Relaxed crystal structures

Ga15BiSb16 (I-43m), relaxed in r2SCAN+rVV10:
{"group": "I-43m", "cell": {"a": 12.355}, "sites": [["Bi", "2a", 0, 0, 0], ["Ga", "6b", 0, 0.5, 0.5], ["Ga", "24g", 0.254, 0.254, -0.0006], ["Sb", "8c", 0.1398, 0.1398, 0.1398], ["Sb", "24g", 0.3769, 0.3769, 0.1251]]}

CaGa15Sb15Te (R3m), relaxed in r2SCAN+rVV10:
{"group": "R3m", "cell": {"a": 17.432, "c": 10.704}, "sites": [["Ca", "3a", 0, 0, 0.034], ["Te", "3a", 0, 0, 0.3088], ["Ga", "9b", 0.1659, -0.1659, 0.335], ["Ga", "9b", -0.0898, 0.0898, 0.3422], ["Ga", "9b", 0.085, -0.085, 0.6617], ["Ga", "18c", 0.7469, -0.0028, -0.0081], ["Sb", "9b", 0.0873, -0.0873, 0.9068], ["Sb", "9b", -0.0848, 0.0848, 0.5878], ["Sb", "9b", 0.1674, -0.1674, 0.5809], ["Sb", "18c", 0.5811, 0.9177, 0.9101]]}

TlGa11Sb12 (P3m1), relaxed in r2SCAN+rVV10:
{"group": "P3m1", "cell": {"a": 8.709, "c": 10.642}, "sites": [["Tl", "1a", 0, 0, 0.0029], ["Ga", "3d", 0.5, 0.5, 0], ["Sb", "1a", 0, 0, 0.2681], ["Sb", "3d", 0.4998, 0.5002, 0.2496], ["Ga", "3d", 0.1687, 0.8313, 0.3373], ["Ga", "1c", "2/3", "1/3", 0.3292], ["Sb", "3d", 0.168, 0.832, 0.5866], ["Sb", "1c", "2/3", "1/3", 0.5769], ["Ga", "1b", "1/3", "2/3", 0.6718], ["Ga", "3d", 0.8318, 0.1682, 0.6632], ["Sb", "1b", "1/3", "2/3", 0.9196], ["Sb", "3d", 0.8257, 0.1743, 0.9115]]}

Ga15PbSnSb15 (Cm), relaxed in r2SCAN+rVV10:
{"group": "Cm", "cell": {"a": 12.299, "b": 17.393, "c": 10.649, "beta": 125.28}, "sites": [["Pb", "2a", -0.0021, 0, -0.0002], ["Sn", "2a", 0.5021, 0, 0.753], ["Ga", "2a", 0.5, 0, 0.9955], ["Ga", "4b", 0.2499, 0.2498, 0.5001], ["Ga", "2a", 0.2562, 0, 0.5113], ["Ga", "2a", 0.7456, 0, 0.4942], ["Ga", "4b", 0.0027, 0.2534, -0.0001], ["Ga", "4b", 0.3786, 0.127, 0.2514], ["Ga", "4b", 0.8745, 0.1257, 0.2545], ["Ga", "4b", 0.1277, 0.1271, 0.7491], ["Ga", "4b", 0.6176, 0.1235, 0.745], ["Sb", "2a", 0.2677, 0, 0.2693], ["Sb", "2a", 0.0001, 0, 0.7313], ["Sb", "4b", 0.8643, 0.1363, -0.0014], ["Sb", "2a", 0.748, 0, 0.2474], ["Sb", "4b", 0.876, 0.3767, 0.0012], ["Sb", "4b", 0.6273, 0.126, 0.5019], ["Sb", "4b", 0.75, 0.2506, 0.2517], ["Sb", "4b", 0.1254, 0.125, 0.4982], ["Sb", "4b", 0.4994, 0.2505, 0.7483]]}

Ga15PbSnSb15 (Cm), relaxed in HSEsol:
{"group": "Cm", "cell": {"a": 12.219, "b": 17.304, "c": 10.592, "beta": 125.25}, "sites": [["Pb", "2a", -0.0003, 0, -0.0001], ["Sn", "2a", 0.5015, 0, 0.7524], ["Ga", "2a", 0.5004, 0, 0.9957], ["Ga", "4b", 0.2506, 0.2497, 0.5003], ["Ga", "2a", 0.2554, 0, 0.5111], ["Ga", "2a", 0.7451, 0, 0.4946], ["Ga", "4b", 0.0022, 0.2531, -0.0001], ["Ga", "4b", 0.3787, 0.1272, 0.2513], ["Ga", "4b", 0.8743, 0.1255, 0.2541], ["Ga", "4b", 0.1279, 0.1272, 0.749], ["Ga", "4b", 0.6176, 0.1233, 0.7449], ["Sb", "2a", 0.2677, 0, 0.2693], ["Sb", "2a", 0.0001, 0, 0.7316], ["Sb", "4b", 0.8652, 0.135, -0.0014], ["Sb", "2a", 0.7481, 0, 0.2484], ["Sb", "4b", 0.876, 0.3766, 0.0012], ["Sb", "4b", 0.6273, 0.1263, 0.5018], ["Sb", "4b", 0.7499, 0.2505, 0.2513], ["Sb", "4b", 0.125, 0.1251, 0.4979], ["Sb", "4b", 0.5, 0.2505, 0.749]]}

Ga15PbSnSb15 (R3m), relaxed in r2SCAN+rVV10:
{"group": "R3m", "cell": {"a": 17.386, "c": 10.649}, "sites": [["Pb", "3a", 0, 0, 0.0157], ["Sn", "3a", 0, 0, 0.2827], ["Ga", "9b", 0.1662, -0.1662, 0.3351], ["Ga", "9b", -0.0844, 0.0844, 0.3349], ["Ga", "9b", 0.0833, -0.0833, 0.6619], ["Ga", "18c", 0.7482, 0.0008, 0.0009], ["Sb", "9b", 0.0882, -0.0882, 0.9102], ["Sb", "9b", -0.0845, 0.0845, 0.5845], ["Sb", "9b", 0.1668, -0.1668, 0.5834], ["Sb", "18c", 0.583, 0.9169, 0.9172]]}
